Relaxed surfaces of Pd3S4 (Fd-3m)

Miller indices refer to the conventional cell with roughly a = 10.1 Å. A slab's termination, or an adsorbate's site, needn't be the most stable one. Unless it was free, the lattice is the bulk crystal's, which may come from another functional.

A (100) slab (12 Pd and 16 S atoms), relaxed in RPBE with the first 14 atoms held:
28
Lattice="7.2159 0 0 0 7.2159 0 0 0 23.3197" pbc="T T F"
Pd 1.804 3.608 9.691
S 5.412 1.648 10.856
S 5.412 5.568 10.856
Pd 0 0 10.967
Pd 3.608 0 10.967
S 1.804 1.648 11.077
S 1.804 5.568 11.077
Pd 5.412 3.608 12.242
S 0.156 0 13.408
S 3.452 0 13.408
Pd 1.804 1.804 13.518
Pd 1.804 5.412 13.518
S 0.156 3.608 13.628
S 3.452 3.608 13.628
Pd 1.804 0 7.543
S 3.803 3.608 8.285
S 7.02 3.608 8.285
S 3.852 0 8.47
S 6.972 0 8.47
Pd 5.412 1.865 8.472
Pd 5.412 5.351 8.472
Pd 5.412 0 14.923
S 1.804 2.022 15.972
Pd 3.626 3.608 16.001
Pd 7.198 3.608 16.001
S 1.804 5.194 15.972
S 5.412 2.032 16.178
S 5.412 5.184 16.178

A (100) slab (12 Pd and 16 S atoms), relaxed in RPBE with the first 15 atoms held:
28
Lattice="7.2159 0 0 0 7.2159 0 0 0 23.3197" pbc="T T F"
Pd 1.804 0 6.293
S 3.803 3.608 7.035
S 7.02 3.608 7.035
S 3.852 0 7.22
S 6.972 0 7.22
Pd 5.412 1.865 7.222
Pd 5.412 5.351 7.222
Pd 1.804 3.608 8.441
S 5.412 1.648 9.606
S 5.412 5.568 9.606
Pd 0 0 9.717
Pd 3.608 0 9.717
S 1.804 1.648 9.827
S 1.804 5.568 9.827
Pd 5.412 3.608 10.992
S 0.158 0 12.224
S 3.45 0 12.224
S 0.159 3.608 12.245
S 3.449 3.608 12.245
Pd 1.804 1.82 12.271
Pd 1.804 5.396 12.271
Pd 5.412 0 13.673
S 1.804 2.042 14.7
Pd 3.629 3.608 14.669
Pd 7.195 3.608 14.669
S 1.804 5.174 14.7
S 5.412 2.046 14.873
S 5.412 5.17 14.873

A (100) slab with CO added as an adsorbate (1 C, 1 O, 12 Pd and 16 S atoms), relaxed in RPBE with the first 20 atoms held:
30
Lattice="7.2159 0 0 0 7.2159 0 0 0 23.3197" pbc="T T F"
S 5.412 2.032 5.892
S 5.412 5.184 5.892
S 1.804 2.022 6.098
Pd 3.626 3.608 6.069
Pd 7.198 3.608 6.069
S 1.804 5.194 6.098
Pd 5.412 0 7.147
S 0.156 3.608 8.441
S 3.452 3.608 8.441
Pd 1.804 1.804 8.552
Pd 1.804 5.412 8.552
S 0.156 0 8.662
S 3.452 0 8.662
Pd 5.412 3.608 9.827
S 1.804 1.648 10.992
S 1.804 5.568 10.992
Pd 0 0 11.103
Pd 3.608 0 11.103
S 5.412 1.648 11.213
S 5.412 5.568 11.213
Pd 1.839 3.608 12.537
S 3.836 0 13.578
Pd 5.448 1.851 13.624
Pd 5.448 5.365 13.624
S 7.058 7.215 13.597
S 3.868 3.608 13.823
S 7.028 3.608 13.821
Pd 1.819 7.206 14.86
C 2.474 7.202 16.674
O 2.878 7.207 17.753

A (100) slab with CO added as an adsorbate (1 C, 1 O, 12 Pd and 16 S atoms), relaxed in RPBE with the first 20 atoms held:
30
Lattice="7.2159 0 0 0 7.2159 0 0 0 23.3197" pbc="T T F"
S 5.412 2.032 5.892
S 5.412 5.184 5.892
S 1.804 2.022 6.098
Pd 3.626 3.608 6.069
Pd 7.198 3.608 6.069
S 1.804 5.194 6.098
Pd 5.412 0 7.147
S 0.156 3.608 8.441
S 3.452 3.608 8.441
Pd 1.804 1.804 8.552
Pd 1.804 5.412 8.552
S 0.156 0 8.662
S 3.452 0 8.662
Pd 5.412 3.608 9.827
S 1.804 1.648 10.992
S 1.804 5.568 10.992
Pd 0 0 11.103
Pd 3.608 0 11.103
S 5.412 1.648 11.213
S 5.412 5.568 11.213
Pd 1.793 3.567 12.275
Pd 5.408 5.438 13.621
S 3.673 7.095 13.551
S 7.147 7.089 13.553
Pd 5.397 1.936 13.706
S 3.606 3.933 13.959
S 7.194 3.919 13.958
Pd 1.8 5.629 14.064
C 5.391 1.971 15.63
O 5.387 1.934 16.776

A (100) slab (12 Pd and 16 S atoms), relaxed in RPBE with the first 20 atoms held:
28
Lattice="7.2159 0 0 0 7.2159 0 0 0 23.3197" pbc="T T F"
S 5.412 2.032 5.892
S 5.412 5.184 5.892
S 1.804 2.022 6.098
Pd 3.626 3.608 6.069
Pd 7.198 3.608 6.069
S 1.804 5.194 6.098
Pd 5.412 0 7.147
S 0.156 3.608 8.441
S 3.452 3.608 8.441
Pd 1.804 1.804 8.552
Pd 1.804 5.412 8.552
S 0.156 0 8.662
S 3.452 0 8.662
Pd 5.412 3.608 9.827
S 1.804 1.648 10.992
S 1.804 5.568 10.992
Pd 0 0 11.103
Pd 3.608 0 11.103
S 5.412 1.648 11.213
S 5.412 5.568 11.213
Pd 1.794 3.604 12.521
Pd 5.406 1.854 13.614
Pd 5.406 5.353 13.617
S 3.848 7.213 13.589
S 6.968 7.213 13.589
S 3.812 3.605 13.824
S 6.998 3.605 13.827
Pd 1.801 0.01 14.517

A (111) slab (24 Pd and 32 S atoms), relaxed in r2SCAN:
56
Lattice="7.0999 0 0 0 12.2974 0 0 0 25.8741" pbc="T T F"
Pd 5.325 2.769 7.454
Pd 1.775 5.049 8.348
S 3.703 3.932 8.604
S 6.947 3.932 8.604
S 1.775 7.3 8.573
S 0.29 10.144 8.629
S 3.259 10.144 8.629
S 5.325 0.841 8.73
S 5.325 7.108 8.742
S 1.775 0.967 8.853
Pd 5.325 10.87 9.197
Pd 5.325 5.066 10.017
Pd 0.042 8.153 9.967
Pd 3.508 8.153 9.967
Pd 3.555 1.97 10.079
Pd 7.095 1.97 10.079
Pd 1.775 11.212 10.1
S 5.325 3.025 11.299
S 1.775 9.146 11.276
S 5.325 9.087 11.321
S 1.775 2.902 11.443
S 3.685 6.202 11.375
S 6.965 6.202 11.375
S 0.182 0.054 11.538
S 3.368 0.054 11.538
Pd 1.775 5.093 12.204
Pd 5.325 11.285 12.244
Pd 5.325 7.163 12.848
Pd 1.775 1.035 13.026
Pd 1.775 9.21 13.63
Pd 5.325 3.105 13.67
S 3.732 8.144 14.336
S 6.918 8.144 14.336
S 5.325 5.296 14.431
S 0.135 1.996 14.5
S 3.415 1.996 14.5
S 1.775 5.173 14.575
S 5.325 11.35 14.598
S 1.775 11.409 14.554
Pd 0.005 6.228 15.795
Pd 3.545 6.228 15.795
Pd 5.325 9.284 15.774
Pd 3.592 0.045 15.907
Pd 7.058 0.045 15.907
Pd 1.775 3.132 15.857
Pd 1.775 9.626 16.677
S 5.325 7.231 17.021
S 1.775 1.09 17.132
S 1.775 7.358 17.144
S 3.84 10.351 17.245
S 6.809 10.351 17.245
S 5.325 0.898 17.301
S 0.153 4.266 17.27
S 3.397 4.266 17.27
Pd 5.325 3.149 17.526
Pd 1.775 5.429 18.421

A (111) slab (12 Pd and 16 S atoms), relaxed in r2SCAN with the first 11 atoms held:
28
Lattice="7.0999 0 0 -3.55 6.1487 0 0 0 25.1495" pbc="T T F"
S 1.775 3.074 11.313
S 3.693 0.082 11.429
S 6.957 0.082 11.429
S 5.325 2.909 11.429
Pd -1.775 5.124 12.212
Pd 5.325 1.025 12.937
Pd 1.775 3.074 13.662
S -0.143 1.967 14.445
S 3.693 1.967 14.445
S 1.775 5.289 14.445
S -1.775 5.124 14.561
Pd 1.775 3.074 7.339
Pd -1.775 5.124 8.198
S 1.775 1.167 8.627
S 0.123 4.028 8.627
S 3.427 4.028 8.627
S 5.325 1.025 8.783
Pd -0.003 2.048 10.037
Pd 3.553 2.048 10.037
Pd 1.775 5.127 10.037
Pd -1.775 3.104 15.835
Pd -3.524 6.134 15.835
Pd -0.026 6.134 15.835
Pd 1.775 3.074 17.021
S 5.325 1.025 17.062
S 1.775 0.827 17.248
S -0.171 4.198 17.248
S 3.721 4.198 17.248

A (100) slab (36 Pd and 48 S atoms), relaxed in r2SCAN with the first 30 atoms held:
84
Lattice="7.0999 0 0 0 14.1999 0 0 0 29.3412" pbc="T T F"
Pd 3.55 1.775 12.16
Pd 3.55 8.875 12.16
S 0 3.693 13.314
S 0 6.957 13.314
S 0 10.793 13.314
S 0 14.057 13.314
Pd 1.775 5.325 13.416
Pd 5.325 5.325 13.416
Pd 1.775 12.425 13.416
Pd 5.325 12.425 13.416
S 3.55 3.693 13.517
S 3.55 6.957 13.517
S 3.55 10.793 13.517
S 3.55 14.057 13.517
Pd 0 1.775 14.671
Pd 0 8.875 14.671
S 1.918 5.325 15.825
S 5.182 5.325 15.825
S 1.918 12.425 15.825
S 5.182 12.425 15.825
Pd 3.55 0 15.926
Pd 3.55 3.55 15.926
Pd 3.55 7.1 15.926
Pd 3.55 10.65 15.926
S 1.918 1.775 16.027
S 5.182 1.775 16.027
S 1.918 8.875 16.027
S 5.182 8.875 16.027
Pd 0 5.325 17.181
Pd 0 12.425 17.181
Pd 0 12.425 7.624
S 3.55 0.246 8.304
S 3.55 3.36 8.307
S 3.55 7.289 8.308
S 3.55 10.403 8.303
S 0 0.272 8.46
Pd 1.812 1.812 8.523
Pd 5.287 1.812 8.523
S 0 3.374 8.505
S 0 7.275 8.505
Pd 1.812 8.837 8.523
Pd 5.288 8.837 8.523
S 0 10.377 8.461
Pd 3.55 12.424 9.494
Pd 3.55 5.324 9.563
Pd 0 0.014 10.894
S 1.626 1.778 10.929
S 5.474 1.778 10.929
Pd 0 3.544 10.905
Pd 0 7.106 10.905
S 1.626 8.872 10.93
S 5.474 8.872 10.93
Pd 0 10.635 10.894
S 1.647 12.425 10.939
S 5.453 12.425 10.939
S 1.645 5.325 10.962
S 5.455 5.325 10.962
S 3.55 0.127 18.391
S 0 0.155 18.407
Pd 1.769 1.775 18.44
Pd 5.331 1.775 18.44
S 0 3.394 18.407
S 3.55 3.421 18.391
S 0 7.242 18.414
S 3.55 7.229 18.389
Pd 1.762 8.875 18.442
Pd 5.338 8.875 18.442
S 0 10.508 18.415
S 3.55 10.522 18.39
Pd 3.55 5.339 19.812
Pd 3.55 12.411 19.816
Pd 0 0.006 20.814
S 1.586 1.774 20.84
S 5.514 1.774 20.84
Pd 0 3.543 20.813
Pd 0 7.017 20.818
Pd 0 10.732 20.822
S 1.52 8.874 20.871
S 5.58 8.874 20.871
S 1.557 5.288 21.032
S 5.543 5.288 21.032
S 1.557 12.46 21.035
S 5.543 12.46 21.035
Pd 3.55 8.868 21.754

A (311) slab (48 Pd and 64 S atoms), relaxed in r2SCAN:
112
Lattice="12.2974 0 0 4.0991 13.5953 0 0 0 26.3897" pbc="T T F"
S 9.851 8.379 7.592
S 3.287 8.043 7.734
S 1.386 1.321 7.815
S 7.121 1.619 7.906
S 8.286 5.511 7.92
S 2.256 4.641 8.095
S 4.192 11.675 8.08
S 9.577 12.444 8.105
Pd 7.764 7.739 8.332
Pd 11.624 1.99 8.635
Pd 3.19 2.533 8.64
Pd 10.407 6.274 8.617
Pd 4.05 6.032 8.712
Pd 13.711 8.943 8.688
Pd 4.95 9.471 8.737
Pd 6.183 12.864 8.695
Pd 11.921 13.215 8.679
Pd 7.425 3.605 8.889
Pd 9.06 10.148 8.932
S 4.251 0.207 9.151
S 10.048 0.48 9.335
S 13.099 11.078 9.301
S 5.005 3.945 9.387
S 11.295 4.133 9.411
S 12.408 7.228 9.442
S 5.796 7.417 9.399
S 6.862 10.746 9.445
Pd 13.398 5.121 10.149
Pd 15.26 12.048 10.112
S 2.166 3.076 10.922
S 3.045 6.249 10.949
S 9.401 6.392 10.912
S 4.023 10.024 10.926
S 8.305 3.086 11.01
S 10.243 9.803 10.963
S 4.977 13.093 10.95
S 11.338 13.299 10.956
Pd 7.226 7.057 11.308
Pd 5.07 0.269 11.476
Pd 9.19 0.922 11.601
Pd 10.28 4.299 11.633
Pd 11.279 7.677 11.58
Pd 12.199 11.134 11.567
Pd 4.128 4.247 11.682
Pd 6.037 11.08 11.706
Pd 1.045 1.467 12.136
Pd 3.014 8.269 12.059
S 12.233 5.552 12.211
S 14.152 12.375 12.195
S 13.102 9.01 12.331
S 11.106 2.166 12.417
S 6.086 5.381 12.526
S 7.121 9.077 12.519
S 8.019 12.166 12.546
S 5.147 2.279 12.591
Pd 9.171 10.132 13.143
Pd 7.199 3.367 13.198
S 8.311 1.334 13.82
S 9.25 4.423 13.839
S 10.292 8.109 13.758
S 11.238 11.199 13.763
S 3.28 4.523 13.952
S 5.267 11.373 13.975
S 4.179 7.987 14.086
S 2.188 1.15 14.173
Pd 13.336 5.138 14.244
Pd 15.307 12.017 14.223
Pd 12.273 9.191 14.584
Pd 10.279 2.403 14.708
Pd 5.129 5.875 14.712
Pd 6.112 9.262 14.724
Pd 4.127 2.423 14.774
Pd 7.208 12.618 14.761
Pd 11.279 13.221 14.883
Pd 9.161 6.475 15.008
S 8.133 10.451 15.339
S 5.039 0.307 15.395
S 12.32 3.434 15.425
S 6.076 3.757 15.368
S 6.999 7.167 15.419
S 13.365 7.181 15.353
S 14.234 10.326 15.352
S 11.279 0.36 15.462
Pd 3.021 8.341 16.151
Pd 1.044 1.415 16.263
S 10.547 5.942 16.903
S 4.215 6.348 16.934
S 11.425 9.36 16.856
S 4.979 9.533 16.882
S 3.112 2.494 17.028
S 9.359 2.644 16.997
S 6.427 13.031 17.031
S 11.926 12.759 17.22
Pd 9.288 10.122 17.393
Pd 7.088 3.723 17.47
Pd 11.32 3.857 17.628
Pd 12.35 7.24 17.557
Pd 13.163 10.748 17.64
Pd 10.07 0.469 17.727
Pd 4.517 0.588 17.674
Pd 2.86 4.666 17.692
Pd 6.11 7.627 17.727
Pd 4.683 11.658 17.665
Pd 9.142 7.345 17.996
S 14.159 8.67 18.227
S 12.046 1.7 18.275
S 10.142 12.283 18.25
S 6.198 1.907 18.433
S 7.45 5.803 18.416
S 13.077 5.183 18.533
S 14.888 12.007 18.569
S 7.741 9.013 18.768

A (210) slab (30 Pd and 40 S atoms), relaxed in r2SCAN with the first 23 atoms held:
70
Lattice="10.0408 0 0 -5.0204 11.226 0 0 0 25.6867" pbc="T T F"
S -0.101 7.903 10.779
Pd 1.255 0.561 11.205
S 4.919 4.445 11.63
S 2.409 10.239 11.721
Pd 2.51 4.49 11.766
S -2.409 9.968 11.811
Pd 0 10.103 11.766
S 0.101 4.536 11.901
Pd 3.765 8.419 12.327
S 5.121 1.077 12.753
S -2.409 6.871 12.843
Pd 7.531 1.123 12.889
S 2.409 6.6 12.934
Pd 0 6.736 12.889
S -0.101 1.168 13.024
Pd 6.276 5.052 13.45
S -0.101 8.936 13.876
Pd 0 3.368 14.011
S 2.409 3.503 13.966
Pd -2.51 8.981 14.011
S 7.632 3.232 14.056
S 5.121 9.026 14.147
Pd 3.765 1.684 14.572
S 2.663 1.683 7.146
S 5.42 6.847 7.505
S 0.002 6.044 7.594
Pd -2.266 6.603 7.598
S 0.08 4.023 8.077
S 2.779 9.153 8.324
Pd -1.741 11.1 8.262
Pd 2.398 3.576 8.412
S -2.519 8.978 8.483
Pd 5.137 9.003 8.503
S 4.774 3.45 8.567
Pd 1.339 7.436 8.932
S 4.899 11.182 9.331
Pd 2.565 11.155 9.497
S 5.093 0.034 9.629
S 2.655 5.591 9.583
Pd 5.047 5.621 9.573
S 7.431 5.603 9.585
Pd -1.198 3.811 10.142
S 7.406 2.051 10.633
Pd 4.971 2.245 10.635
Pd -2.495 7.842 10.634
S 5.161 7.773 10.614
S 2.572 2.359 10.673
S 0.088 5.577 15.003
S -2.589 11.086 15.127
S 7.669 0.122 15.18
Pd 2.505 5.644 15.164
Pd -4.975 11.195 15.152
S 4.901 5.686 15.304
Pd 1.192 9.488 15.808
S 0.004 2.183 16.184
Pd 4.972 7.84 16.196
S -2.652 7.884 16.199
S 5.304 2.223 16.269
Pd 7.6 2.253 16.297
S 2.63 7.736 16.294
Pd -1.632 5.846 16.453
Pd 4.891 4.279 17.208
S 5.125 9.963 17.225
S 2.595 4.602 17.283
Pd -2.56 9.99 17.338
S -0.219 10.257 17.517
Pd 1.841 2.494 17.58
S 7.236 4.219 17.583
Pd 4.25 1.246 17.942
S 2.224 0.586 18.824

A (110) slab (18 Pd and 24 S atoms), relaxed in r2SCAN with the first 14 atoms held:
42
Lattice="7.0999 0 0 0 10.0408 0 0 0 23.2978" pbc="T T F"
S 5.325 0.101 10.69
S 1.775 9.94 10.69
Pd 5.325 2.51 10.833
Pd 1.775 7.531 10.833
S 5.325 4.919 10.976
S 1.775 5.121 10.976
Pd 1.775 1.255 12.608
S 3.693 2.611 12.608
S 6.957 2.611 12.608
Pd 0 5.02 12.608
Pd 3.55 5.02 12.608
S 0.143 7.43 12.608
S 3.407 7.43 12.608
Pd 5.325 8.786 12.608
S 6.058 4.928 7.236
S 1.042 5.113 7.236
S 5.32 0.295 7.457
Pd 5.56 2.638 7.454
Pd 1.54 7.403 7.454
S 1.78 9.745 7.457
Pd 0 0 9.083
Pd 3.55 0 9.065
S 0.001 2.383 9.103
S 3.664 2.422 9.083
Pd 1.887 3.803 9.065
Pd 5.213 6.238 9.065
S 3.436 7.619 9.083
S 7.099 7.658 9.103
S 5.326 4.879 14.255
S 1.774 5.162 14.255
Pd 5.322 2.444 14.431
Pd 1.778 7.597 14.431
S 5.321 0.054 14.488
S 1.779 9.987 14.488
Pd 1.782 3.433 15.72
Pd 5.318 6.607 15.72
Pd 0 0 15.927
Pd 3.55 0 15.938
S 3.689 2.312 16.207
S 6.968 2.311 16.195
S 0.132 7.729 16.195
S 3.411 7.729 16.207

A (310) slab (42 Pd and 56 S atoms), relaxed in r2SCAN:
98
Lattice="10.0408 0 0 0 15.8759 0 0 0 25.3931" pbc="T T F"
S 3.118 9.007 7.25
S 3.06 15.527 7.202
S 5.21 12.663 7.311
S 9.828 2.293 7.875
Pd 4.829 10.458 7.894
Pd 7.683 3.302 8.001
S 5.543 4.202 7.961
S 3.212 7.092 8.003
S 9.66 12.011 8.065
Pd 7.315 12.108 8.081
Pd 5.199 14.919 8.123
Pd 5.469 6.535 8.489
S 2.124 14.219 8.483
Pd 9.815 14.33 8.461
S 7.781 6.548 8.799
S 7.406 14.409 8.855
S 0.003 0.68 9.189
S 5.591 8.759 9.199
Pd 7.876 8.889 9.155
Pd 3.817 12.638 9.447
Pd 2.414 0.642 9.464
S 4.814 0.841 9.578
Pd 2.766 8.869 9.587
Pd 0.165 3.746 9.725
S 0.113 8.876 9.661
S 2.421 2.967 10.17
Pd 5.156 3.267 10.152
S 7.721 3.38 10.225
S 7.653 11.132 10.241
Pd 0.042 11.187 10.326
S 2.468 11.05 10.473
S 5.241 5.51 10.968
S 9.882 13.46 11.012
Pd 7.64 5.641 11.05
Pd 7.48 13.492 11.081
Pd 8.853 1.509 11.247
S 0.015 5.543 11.263
S 5.075 13.485 11.264
Pd 6.297 9.526 11.406
Pd 4.977 0.003 11.838
S 2.536 0.097 11.807
Pd 0.106 7.98 11.881
S 2.526 8.095 11.858
S 7.402 15.757 12.012
S 7.712 7.807 12.082
S 4.946 2.347 12.338
S 0.163 10.296 12.518
Pd 2.538 2.364 12.582
Pd 3.95 6.35 12.697
Pd 1.206 14.288 12.697
Pd 2.538 10.337 12.811
S 0.163 2.404 12.875
S 4.946 10.354 13.055
S 7.712 4.893 13.311
S 7.402 12.82 13.381
S 2.526 4.606 13.535
Pd 0.106 4.721 13.513
S 2.536 12.603 13.586
Pd 4.977 12.698 13.555
Pd 6.297 3.175 13.987
S 0.015 7.158 14.13
Pd 8.853 11.192 14.146
S 5.075 15.092 14.129
Pd 7.64 7.06 14.343
Pd 7.48 15.085 14.312
S 5.241 7.19 14.425
S 9.882 15.116 14.381
S 2.468 1.651 14.92
Pd 0.042 1.514 15.067
S 7.653 1.569 15.152
S 7.721 9.321 15.168
Pd 5.156 9.433 15.241
S 2.421 9.734 15.223
S 0.113 3.825 15.733
Pd 0.165 8.954 15.668
Pd 2.766 3.832 15.806
S 4.814 11.86 15.816
Pd 3.817 0.062 15.946
Pd 2.414 12.058 15.929
Pd 7.876 3.811 16.238
S 5.591 3.942 16.195
S 0.003 12.02 16.204
S 7.406 14.167 16.539
S 7.781 6.152 16.594
Pd 5.469 6.165 16.904
Pd 9.815 14.247 16.932
S 2.124 14.358 16.911
Pd 7.315 0.593 17.312
S 9.66 0.69 17.328
Pd 5.199 13.658 17.27
S 3.212 5.609 17.39
S 5.543 8.499 17.433
Pd 7.683 9.399 17.392
Pd 4.829 2.243 17.5
S 9.828 10.408 17.518
S 5.21 0.038 18.082
S 3.118 3.694 18.144
S 3.06 13.05 18.191

A (211) slab (30 Pd and 40 S atoms), relaxed in r2SCAN:
70
Lattice="7.0999 0 0 0 17.3912 0 0 0 24.5279" pbc="T T F"
S 0.743 15.589 7.133
S 2.781 15.592 7.152
S 5.799 5.772 7.529
Pd 6.749 3.642 8.135
Pd 1.78 0.042 8.274
S 1.851 4.27 8.26
S 5.289 13.039 8.342
S 1.738 12.836 8.446
Pd 0.692 6.188 8.691
Pd 5.735 7.927 8.731
S 0.138 1.548 9.041
S 3.394 1.51 8.995
S 6.881 10.037 9.152
Pd 0.041 14.364 9.19
Pd 3.455 14.358 9.201
S 3.899 9.85 9.297
Pd 4.662 5.272 9.488
Pd 1.808 10.977 9.787
S 1.738 15.741 10.146
S 5.293 15.753 10.069
Pd 5.303 0.709 10.161
Pd 1.826 2.831 10.205
Pd 5.35 11.507 10.224
S 1.861 7.264 10.363
S 5.412 7.01 10.774
S 3.402 4.291 11.209
Pd 0.126 8.72 11.194
S 3.766 13.066 11.196
S 6.89 13.078 11.19
Pd 3.755 8.595 11.324
S 0.251 4.223 11.38
S 1.966 10.07 12.193
S 5.479 10.062 12.165
Pd 1.786 12.437 12.24
S 1.966 1.524 12.335
Pd 1.841 5.797 12.264
Pd 5.319 14.493 12.264
Pd 1.786 16.549 12.288
S 5.479 1.532 12.362
S 0.251 7.371 13.148
Pd 3.755 2.999 13.204
Pd 0.126 2.874 13.334
S 3.402 7.303 13.319
S 3.766 15.919 13.332
S 6.89 15.907 13.338
S 5.412 4.584 13.753
S 1.861 4.33 14.165
Pd 5.35 0.087 14.304
Pd 1.826 8.763 14.323
Pd 5.303 10.885 14.367
S 1.738 13.244 14.382
S 5.293 13.232 14.459
Pd 1.808 0.617 14.741
Pd 4.662 6.322 15.04
S 3.899 1.744 15.231
Pd 0.041 14.622 15.338
Pd 3.455 14.628 15.326
S 6.881 1.557 15.376
S 0.138 10.046 15.487
S 3.394 10.084 15.533
Pd 5.735 3.667 15.796
Pd 0.692 5.406 15.837
S 1.738 16.149 16.082
S 5.289 15.946 16.186
S 1.851 7.324 16.268
Pd 1.78 11.552 16.254
Pd 6.749 7.952 16.393
S 5.799 5.822 16.999
S 0.743 13.397 17.394
S 2.781 13.394 17.376

A (331) slab (30 Pd and 40 S atoms), relaxed in r2SCAN with the first 28 atoms held:
70
Lattice="7.0999 0 0 3.55 15.4739 0 0 0 25.9233" pbc="T T F"
S 3.407 8.242 10.86
S 7.243 8.242 10.86
S 1.775 0.342 11.045
S 5.325 0.538 10.999
Pd 5.325 6.923 11.171
Pd 5.325 13.438 11.459
Pd 1.775 4.479 11.747
S 8.875 10.864 11.919
S 5.325 11.06 11.873
S 3.693 3.159 12.058
S 6.957 3.159 12.058
Pd 3.55 0.814 12.611
Pd 7.1 0.814 12.611
Pd 8.875 8.551 12.611
S 3.693 13.943 13.164
S 6.957 13.943 13.164
S 5.325 6.043 13.349
S 1.775 6.239 13.303
Pd 8.875 12.623 13.475
Pd 5.325 3.665 13.763
Pd 5.325 10.18 14.051
S 1.775 1.091 14.223
S 5.325 1.287 14.176
S 3.407 8.86 14.362
S 7.243 8.86 14.362
Pd 3.55 6.515 14.914
Pd 7.1 6.515 14.914
Pd 5.325 14.252 14.914
S 3.415 7.134 7.435
S 7.231 7.134 7.438
S 5.346 14.935 7.491
Pd 5.323 8.319 7.726
Pd 5.333 12.809 8.145
Pd 3.506 4.94 8.221
Pd 7.142 4.936 8.219
S 3.633 2.641 8.545
S 7.017 2.637 8.542
S 5.327 10.409 8.634
Pd 1.772 1.254 8.845
S 8.874 10.075 8.779
Pd 1.774 7.686 9.139
S 5.324 5.183 9.631
S 1.773 5.361 9.629
S 3.659 12.915 9.759
S 6.995 12.911 9.765
Pd 8.876 14.12 9.788
Pd 5.33 2.861 10.256
Pd 3.552 10.585 10.314
Pd 7.099 10.583 10.315
S 3.58 4.192 15.425
S 6.962 4.158 15.458
S 5.347 11.925 15.469
Pd 1.672 2.839 15.748
S 8.906 11.74 15.709
Pd 8.889 9.411 16.108
Pd 5.45 0.48 16.338
S 1.774 7.019 16.455
S 5.331 6.659 16.592
S 7.14 14.491 16.621
S 3.664 14.577 16.639
Pd 5.093 4.334 17.126
Pd 3.6 12.235 17.126
Pd 7.118 12.179 17.132
Pd 5.339 8.761 17.505
S 2.504 1.948 17.83
S 4.578 2.136 17.825
S 7.263 9.942 17.809
S 3.443 9.98 17.776
Pd 5.572 15.133 18.13
S 5.351 12.844 18.644

A (100) slab (54 Pd and 72 S atoms), relaxed in r2SCAN with the first 42 atoms held:
126
Lattice="7.0999 0 0 0 21.2998 0 0 0 28.1871" pbc="T T F"
Pd 3.55 1.775 12.16
Pd 3.55 8.875 12.16
Pd 3.55 15.975 12.16
S 0 3.693 13.314
S 0 6.957 13.314
S 0 10.793 13.314
S 0 14.057 13.314
S 0 17.893 13.314
S 0 21.157 13.314
Pd 1.775 5.325 13.416
Pd 5.325 5.325 13.416
Pd 1.775 12.425 13.416
Pd 5.325 12.425 13.416
Pd 1.775 19.525 13.416
Pd 5.325 19.525 13.416
S 3.55 3.693 13.517
S 3.55 6.957 13.517
S 3.55 10.793 13.517
S 3.55 14.057 13.517
S 3.55 17.893 13.517
S 3.55 21.157 13.517
Pd 0 1.775 14.671
Pd 0 8.875 14.671
Pd 0 15.975 14.671
S 1.918 5.325 15.825
S 5.182 5.325 15.825
S 1.918 12.425 15.825
S 5.182 12.425 15.825
S 1.918 19.525 15.825
S 5.182 19.525 15.825
Pd 3.55 0 15.926
Pd 3.55 3.55 15.926
Pd 3.55 7.1 15.926
Pd 3.55 10.65 15.926
Pd 3.55 14.2 15.926
Pd 3.55 17.75 15.926
S 1.918 1.775 16.027
S 5.182 1.775 16.027
S 1.918 8.875 16.027
S 5.182 8.875 16.027
S 1.918 15.975 16.027
S 5.182 15.975 16.027
Pd 5.558 19.525 8.032
Pd 5.643 5.15 8.067
Pd 5.643 12.6 8.067
S 3.762 0.099 8.18
S 3.874 3.504 8.163
S 3.443 7.313 8.162
S 3.443 10.437 8.162
S 3.874 14.246 8.163
S 3.762 17.651 8.18
Pd 2.049 1.793 8.449
Pd 1.7 8.875 8.436
Pd 2.049 15.957 8.449
S 7.067 0.031 8.467
Pd 5.436 1.741 8.486
S 0.085 3.356 8.492
S 6.893 7.207 8.484
Pd 5.167 8.875 8.474
S 6.893 10.543 8.484
S 0.085 14.394 8.492
Pd 5.436 16.009 8.486
S 7.067 17.719 8.467
Pd 3.503 5.423 9.624
Pd 3.503 12.327 9.624
Pd 3.52 19.525 9.723
S 1.671 1.761 10.794
S 1.671 15.989 10.794
Pd 0.015 0.006 10.898
S 5.481 1.771 10.926
Pd 0.03 3.525 10.903
Pd 7.073 7.113 10.903
S 1.611 8.875 10.86
S 5.442 8.875 10.91
Pd 7.073 10.637 10.903
Pd 0.03 14.225 10.903
S 5.481 15.979 10.926
Pd 0.015 17.744 10.898
S 1.638 5.348 10.975
S 5.451 5.309 11.009
S 1.638 12.402 10.975
S 5.451 12.441 11.009
S 1.643 19.525 10.995
S 5.465 19.525 11.039
Pd 0.004 5.325 17.127
Pd 0.004 12.425 17.127
Pd 0.004 19.525 17.13
S 0.001 0.149 18.389
S 3.549 0.135 18.387
Pd 1.765 1.775 18.433
Pd 5.334 1.775 18.432
S 0.001 3.401 18.388
S 3.549 3.415 18.387
S 0.001 7.249 18.388
S 3.549 7.235 18.386
Pd 1.766 8.875 18.433
Pd 5.333 8.875 18.431
S 0.001 10.501 18.388
S 3.549 10.515 18.386
S 0.001 14.349 18.388
S 3.549 14.335 18.387
Pd 1.765 15.975 18.433
Pd 5.334 15.975 18.432
S 0.001 17.601 18.389
S 3.549 17.615 18.387
Pd 3.549 5.325 19.784
Pd 3.549 12.425 19.784
Pd 3.549 19.525 19.784
S 1.568 1.775 20.831
S 5.53 1.775 20.831
Pd 0 3.569 20.783
Pd 0 7.081 20.783
S 1.568 8.875 20.832
S 5.531 8.875 20.831
Pd 0 10.669 20.783
Pd 0 14.181 20.783
S 1.568 15.975 20.831
S 5.53 15.974 20.831
Pd 7.099 17.768 20.784
Pd 7.099 21.281 20.784
S 1.546 5.325 20.979
S 5.553 5.325 20.977
S 1.546 12.425 20.979
S 5.553 12.425 20.977
S 1.546 19.525 20.978
S 5.552 19.525 20.977
